Relaxed crystal structures

CoIrP (Pnma), relaxed in r2SCAN:
{"group": "Pnma", "cell": {"a": 6.093, "b": 3.764, "c": 6.772}, "sites": [["Co", "4c", 0.0405, 0.25, 0.1622], ["Ir", "4c", 0.1444, 0.25, 0.573], ["P", "4c", 0.252, 0.25, 0.8906]]}

ThMnP (Pnma), relaxed in r2SCAN:
{"group": "Pnma", "cell": {"a": 6.945, "b": 3.893, "c": 8.821}, "sites": [["Th", "4c", 0.0302, 0.25, 0.1791], ["Mn", "4c", 0.1305, 0.25, 0.5463], ["P", "4c", 0.2798, 0.25, 0.8928]]}

VIrP (Pnma), relaxed in r2SCAN:
{"group": "Pnma", "cell": {"a": 6.172, "b": 3.766, "c": 6.973}, "sites": [["V", "4c", 0.028, 0.25, 0.1684], ["Ir", "4c", 0.1464, 0.25, 0.5666], ["P", "4c", 0.2585, 0.25, 0.8782]]}

VPtP (Pnma), relaxed in PBE:
{"group": "Pnma", "cell": {"a": 5.911, "b": 3.915, "c": 7.219}, "sites": [["V", "4c", 0.0288, 0.25, 0.1631], ["Pt", "4c", 0.1377, 0.25, 0.5804], ["P", "4c", 0.2298, 0.25, 0.8914]]}
